Relaxed structures from a DFT study of these cases:
- an O vacancy with added 2 H near the interface of amorphous Al2O3 on bixbyite In2O3(001)
- an O vacancy near the interface of amorphous Al2O3 on bixbyite In2O3(001)

They can include metastable forms and reference structures, such as a clean host or a free molecule. Learned potentials proposed many of the starting structures, and made any amorphous part.

A periodic cell (Al44H2In48O137, charge +2), relaxed in r2SCAN:
231
Lattice="10.1571 0 0 0 10.1571 0 0 0 26.5713" pbc="T T T"
O 6.509 4.047 0.12
O 1.98 4.542 0.284
O 3.889 9.482 0.347
In 2.688 7.783 0.947
In 7.888 2.709 1.112
In 0.092 4.978 1.073
In 7.607 7.769 1.136
In 0.222 9.846 1.06
In 5.3 0.585 1.244
In 2.713 2.799 1.23
In 5.354 5.444 1.251
O 9.323 1.255 2.094
O 1.201 6.452 2.142
O 6.316 9.11 2.136
O 4.209 4.047 2.227
O 4.011 6.806 2.336
O 1.724 9.181 2.413
O 3.669 1.35 2.544
O 8.749 4.151 2.479
O 6.796 6.355 2.523
O 9.077 8.674 2.465
O 6.513 1.755 2.623
O 1.382 3.641 2.684
In 7.831 0.135 3.311
In 2.658 5.261 3.299
In 0.48 7.778 3.638
In 4.921 2.69 3.748
In 9.979 2.688 3.668
In 5.518 7.775 3.657
In 2.661 0.171 3.978
In 7.795 5.242 4.046
O 1.344 1.714 4.834
O 6.44 3.699 4.819
O 9.107 6.832 4.808
O 4.006 8.743 4.762
O 8.743 1.278 4.87
O 3.654 4.158 4.902
O 1.73 6.368 4.884
O 6.796 9.211 4.86
O 6.32 6.46 5.24
O 1.242 9.124 5.213
O 4.095 1.354 5.278
O 9.205 4.047 5.259
In 0.147 0.509 6.209
In 2.679 2.723 6.198
In 7.772 2.708 6.202
In 5.215 4.917 6.211
In 0.156 5.606 6.2
In 2.665 7.796 6.194
In 7.753 7.799 6.197
In 5.229 9.984 6.185
O 6.334 1.375 7.175
O 1.259 4.07 7.198
O 4.091 6.455 7.189
O 9.185 9.137 7.217
O 6.788 4.134 7.544
O 1.704 1.304 7.587
O 9.102 1.745 7.644
O 8.734 6.381 7.56
O 6.415 8.772 7.636
O 3.633 9.223 7.553
O 4.009 3.679 7.666
O 1.341 6.849 7.666
In 7.752 0.187 8.387
In 2.676 5.256 8.395
In 0.485 2.734 8.729
In 5.56 2.715 8.731
In 4.852 7.809 8.708
In 9.943 7.792 8.754
In 2.669 0.193 9.086
In 7.76 5.249 9.055
O 6.39 6.829 9.809
O 6.777 1.285 9.933
O 4.003 1.755 9.919
O 9.111 3.687 9.864
O 1.696 4.181 9.982
O 3.63 6.378 9.956
O 1.297 8.77 9.968
O 8.724 9.25 10
O 6.354 4.074 10.284
O 9.169 6.467 10.346
O 4.051 9.16 10.329
O 1.235 1.395 10.354
In 7.765 2.72 11.231
In 5.242 5.607 11.243
In 2.684 7.785 11.241
In 7.655 7.816 11.212
In 5.175 0.554 11.286
In 2.662 2.732 11.299
In 0.114 4.922 11.284
In 0.097 10.041 11.286
O 4.136 4.054 12.175
O 6.27 9.17 12.224
O 9.139 1.319 12.384
O 1.242 6.524 12.41
H 1.681 9.427 12.521
O 6.379 1.864 12.605
O 8.712 4.121 12.613
O 6.755 6.406 12.6
O 1.33 3.722 12.722
O 3.981 6.903 12.683
O 3.565 1.343 12.819
O 9.029 8.649 12.759
In 2.754 5.261 13.363
In 7.555 0.226 13.457
H 8.684 8.086 13.51
In 4.896 2.754 13.851
In 9.952 2.787 13.883
In 5.467 7.764 13.933
In 7.787 5.298 14.12
In 0.596 7.461 14.158
In 2.51 0.211 14.275
O 3.767 4.25 14.82
O 8.823 7.052 14.786
O 6.95 8.969 14.873
O 4.093 9.088 14.921
O 1.025 1.595 15.094
O 6.674 3.583 15.089
O 0.92 9.23 15.089
O 5.774 1.226 15.16
O 8.622 1.186 15.186
O 9.312 4.243 15.278
O 6.062 6.142 15.266
O 2.112 6.417 15.311
Al 7.188 2.019 15.8
Al 10.061 0.279 16.029
Al 7.964 8.114 15.971
Al 4.737 0.127 16.069
O 3.306 1.18 16.215
Al 6.057 4.75 16.31
O 1.565 3.901 16.42
Al 3.108 4.793 16.359
Al 1.881 2.11 16.733
Al 10.127 4.699 16.744
O 9.16 9.074 16.876
Al 1.726 7.024 16.961
O 4.656 4.026 17.132
O 0.069 6.43 17.176
O 7.5 4.846 17.412
O 7.085 7.583 17.369
O 0.612 1.072 17.518
O 7.246 2.051 17.547
O 5.561 9.863 17.546
O 2.908 5.959 17.725
O 1.462 8.434 17.988
O 9.746 3.872 18.328
Al 7.619 6.3 18.425
Al 9.827 8.205 18.365
O 2.441 2.788 18.451
Al 7.984 3.402 18.47
Al 4.172 3.169 18.606
Al 5.847 8.266 18.578
Al 6.473 0.79 18.711
O 4.126 7.963 18.935
Al 0.758 0.732 19.276
O 4.978 1.754 19.363
Al 1.099 3.596 19.381
O 6.202 6.562 19.378
O 8.921 6.979 19.447
Al 2.599 8.704 19.355
Al 3.406 6.191 19.494
O 6.808 9.392 19.586
O 9.735 9.566 19.588
O 2.448 0.255 19.736
O 6.905 3.899 19.732
O 4.294 4.524 19.706
O 7.702 1.453 19.988
O 0.319 2.2 20.194
O 1.871 4.891 20.26
O 2.118 7.317 20.303
Al 5.971 5.314 20.624
Al 8.225 9.852 20.663
Al 3.954 0.991 20.788
Al 6.531 2.561 20.945
O 4.329 6.286 21.212
Al 8.597 6.803 21.275
O 3.128 2.458 21.524
Al 3.744 4.197 21.474
Al 9.331 2.283 21.625
O 5.572 1.219 21.734
O 7.344 5.684 21.727
Al 1.677 6.16 21.663
O 5.491 3.943 21.823
O 7.908 8.388 21.794
O 3.745 9.503 21.764
O 9.184 0.544 22.009
O 10.071 6.125 22.018
O 7.808 2.956 22.105
Al 4.014 7.731 22.217
O 0.196 3.413 22.536
O 2.543 4.674 22.699
O 1.498 0.983 22.941
Al 1.867 2.861 22.851
O 2.423 7.353 22.864
Al 6.968 4.23 23.113
Al 2.942 0.007 23.203
Al 0.016 0.078 23.404
Al 9.972 4.972 23.43
Al 6.966 8.304 23.355
Al 5.751 1.188 23.49
O 5.243 7.756 23.498
O 0.128 8.575 23.95
O 6.926 10.031 23.983
O 4.121 0.937 24.113
O 6.192 2.735 24.168
O 8.45 4.67 24.186
O 6.144 5.407 24.165
O 7.974 7.377 24.435
Al 1.775 7.713 24.547
O 1.704 3.155 24.624
O 0.886 5.88 24.567
O 2.514 9.361 24.656
O 9.51 1.071 24.775
Al 4.855 6.371 24.898
Al 2.36 4.887 25.174
O 4.141 4.599 25.324
Al 7.504 5.801 25.276
Al 7.945 0.371 25.38
O 3.157 6.82 25.449
Al 9.466 7.785 25.4
Al 0.491 2.261 25.579
Al 5.297 3.277 25.585
Al 3.246 0.484 25.752
O 6.043 6.75 26.292
O 0.897 8.084 26.323
O 8.629 9.163 26.308
O 4.24 2.017 26.432
O 1.609 1.176 26.532
O 6.957 1.191 26.517
O 8.81 6.354 26.548
O 9.614 3.238 26.56

A periodic cell (Al44H2In48O137, charge +4), relaxed in r2SCAN:
231
Lattice="10.1571 0 0 0 10.1571 0 0 0 26.5713" pbc="T T T"
O 6.541 4.062 0.089
O 2.007 4.553 0.296
O 3.902 9.48 0.324
In 2.699 7.788 0.929
In 0.232 9.85 1.038
In 7.904 2.71 1.08
In 0.1 4.978 1.054
In 7.616 7.768 1.111
In 5.315 0.583 1.212
In 2.722 2.789 1.214
In 5.358 5.438 1.221
O 9.327 1.254 2.069
O 1.204 6.449 2.124
O 6.319 9.107 2.107
O 4.22 4.042 2.205
O 4.011 6.798 2.309
O 9.077 8.675 2.443
O 1.724 9.174 2.39
O 3.674 1.336 2.518
O 8.756 4.145 2.454
O 6.795 6.354 2.495
O 6.52 1.755 2.592
O 1.389 3.625 2.671
In 7.827 0.131 3.274
In 2.656 5.252 3.263
In 9.974 2.68 3.634
In 0.469 7.768 3.603
In 5.507 7.769 3.612
In 4.918 2.675 3.712
In 2.651 0.162 3.94
In 7.781 5.227 4.003
O 3.991 8.726 4.738
O 8.726 1.266 4.847
O 1.325 1.694 4.815
O 6.425 3.688 4.793
O 9.094 6.815 4.776
O 6.78 9.208 4.826
O 3.636 4.141 4.875
O 1.714 6.345 4.864
O 9.185 4.029 5.233
O 6.299 6.447 5.205
O 1.229 9.108 5.184
O 4.075 1.342 5.251
In 0.136 5.587 6.148
In 7.731 7.781 6.134
In 5.198 9.962 6.129
In 0.125 0.486 6.162
In 2.659 2.705 6.152
In 7.752 2.695 6.155
In 5.193 4.904 6.159
In 2.639 7.78 6.151
O 6.288 1.363 7.144
O 4.057 6.428 7.148
O 1.228 4.052 7.169
O 9.162 9.115 7.165
O 6.753 4.107 7.522
O 8.7 6.353 7.525
O 3.596 9.201 7.544
O 1.674 1.283 7.581
O 9.066 1.723 7.619
O 3.973 3.654 7.639
O 6.376 8.743 7.58
O 1.321 6.836 7.659
In 7.691 0.172 8.286
In 2.645 5.223 8.336
In 4.821 7.778 8.633
In 0.454 2.716 8.67
In 5.52 2.699 8.68
In 9.893 7.755 8.684
In 7.724 5.228 9.007
In 2.64 0.173 9.064
O 9.074 3.643 9.844
O 6.33 6.793 9.775
O 6.757 1.27 9.916
O 3.963 1.745 9.919
O 3.617 6.324 9.902
O 8.574 9.19 9.871
O 1.671 4.137 9.959
O 1.238 8.761 10.011
O 6.301 4.061 10.263
O 9.136 6.433 10.326
O 4.018 9.134 10.332
O 1.178 1.384 10.367
In 2.666 7.697 11.148
In 10.053 10.073 11.065
In 5.161 0.544 11.229
In 7.701 2.733 11.186
In 0.095 4.849 11.234
In 5.185 5.583 11.213
In 7.512 7.802 11.164
In 2.63 2.735 11.285
H 9.741 7.63 11.656
O 4.06 4.098 12.209
O 6.278 9.195 12.246
O 1.241 6.432 12.276
O 9.343 8.285 12.276
O 9.12 1.132 12.534
O 6.338 1.915 12.583
O 8.7 4.048 12.598
O 6.685 6.373 12.602
O 3.943 6.937 12.679
O 3.592 1.386 12.81
O 1.323 3.662 12.779
O 1.241 9.394 13.334
In 2.69 5.324 13.435
H 0.492 10.008 13.446
In 7.379 0.324 13.547
In 4.886 2.874 13.801
In 9.944 2.739 13.888
In 0.414 7.486 13.931
In 5.459 7.737 13.938
In 7.789 5.285 14.083
In 2.712 0.329 14.346
O 8.837 6.947 14.803
O 3.782 4.361 14.881
O 6.969 8.972 14.87
O 4.132 9.098 14.979
O 5.744 1.27 15.14
O 6.599 3.675 15.07
O 1.929 6.728 15.122
O 0.944 1.305 15.167
O 8.526 1.325 15.248
O 9.277 4.158 15.279
O 6.139 6.262 15.373
Al 7.09 2.149 15.832
Al 8.021 8.067 15.893
Al 4.802 0.125 16.118
Al 9.815 0.552 16.233
O 3.322 1.175 16.275
O 1.541 3.806 16.317
Al 6.083 4.833 16.36
Al 3.17 4.535 16.509
O 9.409 9.039 16.57
Al 10.097 4.655 16.734
Al 1.871 2.054 16.821
Al 1.729 6.971 16.862
O 4.758 3.929 17.168
O 0.084 6.377 17.195
O 7.561 4.843 17.413
O 7.368 7.7 17.457
O 5.655 9.842 17.541
O 0.534 1.171 17.639
O 7.232 2.057 17.558
O 2.915 5.896 17.611
O 1.504 8.407 17.879
O 9.767 3.836 18.326
Al 9.878 8.122 18.308
O 2.494 2.864 18.398
Al 7.732 6.291 18.438
Al 8.004 3.369 18.512
Al 5.911 8.244 18.589
Al 6.487 0.78 18.748
Al 4.245 3.137 18.67
O 4.157 7.93 18.832
O 6.247 6.537 19.29
Al 2.638 8.695 19.262
Al 0.735 0.703 19.377
O 4.971 1.685 19.351
Al 1.114 3.605 19.394
Al 3.389 6.174 19.462
O 9.017 6.936 19.478
O 9.696 9.53 19.488
O 6.78 9.395 19.647
O 2.442 0.236 19.689
O 6.885 3.888 19.718
O 4.307 4.529 19.704
O 7.734 1.468 19.954
O 0.366 2.213 20.23
O 1.88 4.942 20.187
O 2.138 7.34 20.242
Al 5.998 5.342 20.608
Al 8.237 9.83 20.668
Al 4.002 0.974 20.811
Al 6.585 2.574 20.971
O 4.377 6.326 21.157
Al 8.656 6.799 21.295
O 3.17 2.461 21.492
Al 3.807 4.189 21.484
Al 1.709 6.176 21.639
O 5.621 1.233 21.728
Al 9.393 2.288 21.675
O 7.381 5.691 21.687
O 3.776 9.517 21.739
O 5.538 3.958 21.817
O 7.953 8.382 21.791
O 9.247 0.529 21.961
O 10.119 6.12 22.025
O 7.864 2.966 22.103
Al 4.054 7.743 22.199
O 0.245 3.426 22.556
O 2.576 4.685 22.639
O 2.456 7.368 22.827
O 1.531 0.991 22.911
Al 1.917 2.872 22.853
Al 7.005 4.238 23.118
Al 2.967 0.004 23.191
Al 0.058 0.066 23.394
Al 10.014 4.981 23.445
Al 6.997 8.306 23.352
Al 5.781 1.188 23.493
O 5.272 7.772 23.479
O 0.154 8.563 23.925
O 6.965 10.038 23.957
O 4.144 0.938 24.091
O 6.217 2.746 24.146
O 6.173 5.425 24.137
O 8.48 4.68 24.176
O 8.003 7.375 24.423
Al 1.8 7.71 24.528
O 1.758 3.168 24.62
O 0.933 5.883 24.562
O 2.527 9.364 24.636
O 9.541 1.08 24.736
Al 4.885 6.381 24.884
Al 2.399 4.908 25.201
O 4.177 4.608 25.319
Al 7.524 5.801 25.274
Al 7.979 0.379 25.36
O 3.184 6.822 25.425
Al 9.49 7.788 25.39
Al 0.523 2.269 25.556
Al 5.322 3.274 25.574
Al 3.26 0.486 25.738
O 6.066 6.757 26.275
O 0.921 8.086 26.302
O 8.656 9.172 26.287
O 4.257 2.018 26.411
O 1.626 1.177 26.511
O 6.971 1.2 26.48
O 9.638 3.24 26.532
O 8.832 6.357 26.535

A periodic cell (Al44H2In48O137, charge +4), relaxed in r2SCAN:
231
Lattice="10.1571 0 0 0 10.1571 0 0 0 26.5713" pbc="T T T"
O 6.535 4.053 0.096
O 2.004 4.568 0.284
O 3.899 9.482 0.327
In 2.701 7.785 0.916
In 0.1 4.987 1.04
In 0.236 9.844 1.031
In 7.904 2.709 1.078
In 7.615 7.768 1.104
In 5.317 0.583 1.207
In 2.723 2.799 1.195
In 5.358 5.439 1.214
O 9.334 1.249 2.073
O 1.199 6.449 2.136
O 6.324 9.108 2.108
O 4.218 4.048 2.204
O 4.013 6.802 2.31
O 1.728 9.174 2.395
O 3.677 1.343 2.514
O 8.764 4.147 2.459
O 6.8 6.354 2.5
O 9.08 8.666 2.455
O 6.526 1.751 2.596
O 1.399 3.627 2.666
In 7.836 0.13 3.268
In 2.657 5.258 3.256
In 9.984 2.687 3.622
In 0.483 7.778 3.613
In 5.519 7.771 3.606
In 4.923 2.678 3.698
In 2.663 0.166 3.933
In 7.798 5.235 4.003
O 4.011 8.731 4.738
O 8.741 1.273 4.844
O 1.341 1.712 4.812
O 6.434 3.693 4.776
O 9.116 6.82 4.82
O 6.794 9.213 4.829
O 3.639 4.146 4.873
O 1.736 6.355 4.879
O 9.199 4.041 5.247
O 6.324 6.452 5.216
O 1.254 9.119 5.2
O 4.088 1.346 5.251
In 7.759 2.69 6.134
In 5.194 4.906 6.135
In 7.744 7.793 6.139
In 5.214 9.967 6.128
In 0.149 0.517 6.154
In 2.675 2.709 6.153
In 0.164 5.592 6.163
In 2.679 7.791 6.156
O 6.307 1.361 7.141
O 9.172 9.155 7.137
O 1.258 4.073 7.182
O 4.105 6.438 7.165
O 6.74 4.095 7.484
O 1.688 1.294 7.589
O 9.08 1.756 7.635
O 3.99 3.649 7.639
O 8.752 6.387 7.627
O 6.415 8.75 7.588
O 3.637 9.201 7.558
O 1.368 6.861 7.676
In 7.711 0.194 8.302
In 2.696 5.231 8.346
In 9.968 7.866 8.629
In 0.468 2.746 8.679
In 5.528 2.682 8.683
In 4.9 7.779 8.661
In 7.663 5.208 8.948
In 2.674 0.188 9.071
O 9.081 3.788 9.831
O 6.486 6.817 9.831
O 6.792 1.291 9.919
O 3.991 1.74 9.933
O 3.717 6.317 9.905
O 8.639 9.193 9.86
O 1.717 4.145 9.96
O 1.285 8.792 10.063
O 6.311 4.063 10.25
O 4.072 9.135 10.317
O 1.2 1.412 10.363
O 9.432 6.638 10.519
H 10.037 7.159 11.08
In 2.745 7.689 11.133
In 10.053 10.129 11.101
In 7.721 2.763 11.225
In 5.192 0.549 11.259
In 2.676 2.744 11.306
In 0.168 4.79 11.283
In 5.265 5.597 11.265
In 7.644 7.868 11.283
O 4.116 4.088 12.23
O 6.275 9.186 12.242
O 1.262 6.511 12.275
O 9.113 1.392 12.393
O 6.353 1.864 12.601
O 8.709 4.159 12.597
O 6.75 6.422 12.613
O 9.266 8.756 12.574
O 3.985 6.929 12.679
O 3.517 1.325 12.809
O 1.355 3.72 12.768
In 7.572 0.213 13.45
In 2.724 5.35 13.468
In 4.9 2.812 13.841
H 0.16 9.769 13.812
In 9.944 2.826 13.902
In 0.29 7.42 13.922
In 5.45 7.769 13.978
In 7.744 5.29 14.137
In 2.607 0.378 14.411
O 0.72 9.435 14.545
O 3.731 4.262 14.879
O 8.745 6.959 14.88
O 6.929 9.005 14.887
O 4.057 9.118 14.964
O 6.647 3.612 15.079
O 1.882 6.665 15.092
O 8.588 1.225 15.174
O 5.716 1.266 15.166
O 1.003 1.619 15.173
O 9.286 4.219 15.294
O 5.998 6.147 15.296
Al 7.143 2.048 15.796
Al 7.971 8.13 15.954
Al 4.761 0.133 16.121
Al 9.969 0.414 16.091
O 3.292 1.181 16.299
O 1.541 3.912 16.415
Al 6.079 4.768 16.357
Al 3.181 4.587 16.507
Al 1.854 2.129 16.816
Al 10.088 4.7 16.769
Al 1.732 6.989 16.837
O 9.274 9.059 16.759
O 4.737 3.922 17.171
O 0.092 6.416 17.219
O 7.544 4.837 17.414
O 7.163 7.611 17.386
O 7.257 2.037 17.53
O 5.61 9.851 17.55
O 0.579 1.102 17.567
O 2.955 5.959 17.598
O 1.52 8.44 17.843
O 9.753 3.846 18.343
Al 9.897 8.141 18.324
O 2.478 2.845 18.433
Al 7.668 6.295 18.428
Al 7.997 3.354 18.506
Al 5.884 8.249 18.59
Al 6.501 0.78 18.724
Al 4.228 3.133 18.674
O 4.151 7.942 18.876
Al 0.758 0.709 19.325
O 6.229 6.551 19.348
Al 2.625 8.706 19.254
O 4.991 1.701 19.362
Al 1.105 3.606 19.402
O 8.961 6.965 19.446
Al 3.398 6.195 19.457
O 9.752 9.524 19.539
O 6.827 9.391 19.601
O 2.462 0.246 19.689
O 6.876 3.885 19.712
O 4.301 4.537 19.696
O 7.74 1.476 19.947
O 0.356 2.198 20.208
O 1.882 4.935 20.203
O 2.103 7.341 20.215
Al 5.986 5.325 20.616
Al 8.258 9.828 20.656
Al 3.987 0.975 20.801
Al 6.562 2.564 20.955
O 4.335 6.311 21.175
Al 8.627 6.799 21.271
O 3.156 2.467 21.492
Al 3.778 4.209 21.477
Al 9.369 2.284 21.643
Al 1.692 6.189 21.62
O 5.609 1.222 21.727
O 7.368 5.681 21.701
O 3.769 9.515 21.747
O 5.515 3.953 21.816
O 7.938 8.381 21.785
O 9.222 0.535 21.976
O 10.1 6.127 22.003
O 7.843 2.962 22.092
Al 4.04 7.744 22.201
O 0.228 3.423 22.529
O 2.557 4.687 22.661
Al 1.899 2.872 22.843
O 2.434 7.376 22.816
O 1.521 0.993 22.919
Al 6.998 4.234 23.107
Al 2.959 0.009 23.19
Al 6.991 8.303 23.344
Al 0.044 0.073 23.39
Al 10.004 4.982 23.42
Al 5.774 1.185 23.487
O 5.265 7.759 23.479
O 0.147 8.571 23.93
O 6.951 10.03 23.965
O 4.138 0.94 24.095
O 6.217 2.738 24.149
O 6.167 5.41 24.147
O 8.478 4.674 24.17
O 7.996 7.374 24.423
Al 1.791 7.713 24.515
O 1.733 3.172 24.615
O 0.91 5.895 24.555
O 2.525 9.362 24.637
O 9.532 1.075 24.747
Al 4.88 6.379 24.877
Al 2.386 4.909 25.175
O 4.167 4.608 25.322
Al 7.526 5.798 25.262
Al 7.971 0.37 25.36
O 3.176 6.823 25.413
Al 9.489 7.781 25.382
Al 0.511 2.266 25.553
Al 5.318 3.279 25.565
Al 3.258 0.485 25.733
O 6.062 6.757 26.275
O 0.916 8.086 26.309
O 8.653 9.164 26.291
O 4.258 2.019 26.412
O 1.625 1.18 26.511
O 6.976 1.19 26.492
O 9.637 3.238 26.543
O 8.828 6.352 26.534

A periodic cell (Al44H2In48O137, charge +3, net moment 1 μB), relaxed in r2SCAN:
231
Lattice="10.1571 0 0 0 10.1571 0 0 0 26.5713" pbc="T T T"
O 6.539 4.064 0.085
O 2.002 4.556 0.283
O 3.901 9.479 0.322
In 2.696 7.787 0.93
In 0.232 9.847 1.042
In 7.902 2.711 1.081
In 0.103 4.979 1.057
In 7.621 7.767 1.115
In 5.314 0.583 1.212
In 2.722 2.797 1.209
In 5.362 5.442 1.226
O 9.328 1.254 2.064
O 1.202 6.455 2.127
O 6.324 9.108 2.1
O 4.219 4.045 2.2
O 4.015 6.801 2.307
O 1.728 9.177 2.389
O 3.674 1.342 2.511
O 8.755 4.149 2.454
O 6.802 6.355 2.498
O 9.082 8.671 2.451
O 6.521 1.755 2.587
O 1.385 3.638 2.658
In 7.831 0.133 3.278
In 2.657 5.259 3.267
In 9.977 2.691 3.634
In 0.479 7.774 3.622
In 5.517 7.775 3.617
In 4.919 2.678 3.711
In 2.66 0.168 3.943
In 7.792 5.234 4.015
O 4.001 8.733 4.728
O 8.736 1.28 4.836
O 1.339 1.714 4.801
O 6.431 3.693 4.777
O 9.106 6.819 4.809
O 6.784 9.211 4.822
O 3.637 4.144 4.867
O 1.727 6.357 4.866
O 4.085 1.348 5.245
O 9.195 4.042 5.241
O 6.313 6.45 5.208
O 1.246 9.122 5.187
In 7.732 7.79 6.149
In 5.205 9.969 6.143
In 0.144 0.519 6.161
In 2.669 2.711 6.165
In 7.753 2.692 6.15
In 5.187 4.908 6.154
In 0.155 5.592 6.175
In 2.669 7.791 6.16
O 6.303 1.364 7.143
O 9.157 9.154 7.118
O 1.251 4.068 7.183
O 4.091 6.443 7.161
O 6.738 4.1 7.487
O 3.623 9.21 7.538
O 1.685 1.295 7.569
O 9.077 1.753 7.623
O 3.987 3.66 7.634
O 8.733 6.383 7.611
O 1.347 6.851 7.646
O 6.401 8.75 7.584
In 7.707 0.193 8.316
In 2.68 5.238 8.364
In 9.953 7.865 8.623
In 0.465 2.733 8.693
In 5.522 2.688 8.698
In 4.873 7.792 8.67
In 7.665 5.205 8.966
In 2.662 0.192 9.07
O 9.076 3.776 9.831
O 6.456 6.808 9.816
O 6.783 1.289 9.927
O 3.987 1.751 9.925
O 3.686 6.343 9.91
O 8.633 9.189 9.857
O 1.709 4.139 9.967
O 1.268 8.776 10.006
O 6.308 4.059 10.264
O 4.064 9.153 10.302
O 1.199 1.403 10.35
O 9.384 6.613 10.491
H 10.004 7.122 11.044
In 10.09 10.077 11.128
In 7.735 2.748 11.229
In 2.72 7.735 11.16
In 5.182 0.566 11.274
In 2.667 2.736 11.31
In 0.164 4.778 11.296
In 5.234 5.603 11.256
In 7.584 7.87 11.262
O 4.086 4.117 12.227
O 1.226 6.483 12.241
O 6.206 9.176 12.268
O 9.157 1.369 12.413
O 6.403 1.86 12.634
O 8.723 4.134 12.609
O 6.722 6.399 12.624
O 9.068 8.75 12.581
O 3.963 6.949 12.693
O 3.61 1.393 12.814
O 1.365 3.687 12.816
O 1.317 9.441 13.22
In 7.609 0.172 13.423
H 0.573 10.033 13.433
In 2.689 5.384 13.464
In 4.92 2.869 13.801
In 0.297 7.579 13.8
In 9.954 2.766 13.904
In 5.46 7.777 13.963
In 7.794 5.304 14.118
In 2.735 0.33 14.356
O 3.795 4.391 14.888
O 8.831 6.952 14.86
O 6.938 9.031 14.912
O 4.103 9.073 15.04
O 6.623 3.665 15.075
O 1.825 6.784 15.057
O 0.938 1.288 15.175
O 5.649 1.32 15.21
O 8.522 1.285 15.211
O 9.276 4.15 15.313
O 6.113 6.258 15.375
Al 7.078 2.098 15.798
Al 7.99 8.093 15.903
Al 4.779 0.123 16.149
Al 9.798 0.546 16.236
O 3.279 1.135 16.334
O 1.545 3.805 16.333
Al 6.059 4.817 16.338
Al 3.169 4.541 16.502
O 9.371 9.048 16.628
Al 10.112 4.674 16.741
Al 1.851 2.046 16.827
Al 1.712 7.005 16.801
O 4.743 3.923 17.174
O 0.09 6.389 17.225
O 7.53 4.853 17.412
O 7.261 2.037 17.544
O 7.311 7.697 17.452
O 0.503 1.181 17.649
O 2.898 5.923 17.576
O 5.628 9.844 17.576
O 1.506 8.425 17.858
O 9.757 3.855 18.333
Al 9.886 8.115 18.303
O 2.475 2.852 18.42
Al 7.706 6.302 18.426
Al 7.99 3.393 18.47
Al 5.898 8.246 18.592
Al 6.497 0.777 18.748
Al 4.227 3.128 18.666
O 4.148 7.92 18.849
Al 2.626 8.696 19.245
O 6.239 6.54 19.312
Al 0.729 0.703 19.375
O 4.981 1.698 19.368
Al 1.099 3.603 19.394
Al 3.373 6.178 19.438
O 8.993 6.94 19.472
O 9.709 9.517 19.51
O 2.44 0.236 19.695
O 6.886 3.871 19.712
O 4.298 4.534 19.689
O 6.782 9.385 19.652
O 7.73 1.443 19.98
O 0.356 2.21 20.234
O 1.877 4.936 20.192
O 2.115 7.34 20.227
Al 5.988 5.324 20.596
Al 8.236 9.821 20.668
Al 3.989 0.975 20.808
Al 6.567 2.559 20.96
O 4.346 6.309 21.164
Al 8.636 6.792 21.281
O 3.156 2.466 21.491
Al 3.784 4.207 21.47
Al 1.696 6.183 21.625
O 5.603 1.228 21.737
Al 9.367 2.282 21.66
O 7.367 5.678 21.689
O 3.768 9.513 21.743
O 5.518 3.953 21.807
O 7.946 8.373 21.797
O 9.237 0.525 21.972
O 10.105 6.117 22.016
O 7.841 2.958 22.103
Al 4.042 7.738 22.192
O 0.225 3.417 22.551
O 2.556 4.685 22.645
Al 1.901 2.871 22.843
O 2.439 7.372 22.821
O 1.528 0.988 22.915
Al 6.992 4.24 23.105
Al 2.963 0.001 23.192
Al 0.053 0.066 23.394
Al 10.003 4.978 23.434
Al 6.989 8.302 23.351
Al 5.774 1.187 23.494
O 5.262 7.766 23.475
O 0.146 8.563 23.928
O 6.956 10.033 23.963
O 4.14 0.932 24.098
O 6.208 2.746 24.146
O 6.164 5.421 24.137
O 8.47 4.679 24.171
O 7.993 7.374 24.428
Al 1.791 7.709 24.523
O 1.746 3.166 24.613
O 0.918 5.885 24.557
O 2.519 9.362 24.638
O 9.537 1.076 24.743
Al 4.877 6.378 24.881
Al 2.389 4.905 25.183
O 4.168 4.606 25.311
Al 7.516 5.795 25.273
Al 7.974 0.374 25.361
O 3.176 6.82 25.416
Al 9.485 7.782 25.389
Al 0.517 2.268 25.555
Al 5.316 3.278 25.571
Al 3.255 0.486 25.738
O 6.058 6.755 26.273
O 0.915 8.082 26.302
O 8.653 9.168 26.29
O 4.256 2.02 26.41
O 1.625 1.178 26.509
O 6.97 1.2 26.479
O 9.634 3.243 26.532
O 8.827 6.353 26.535
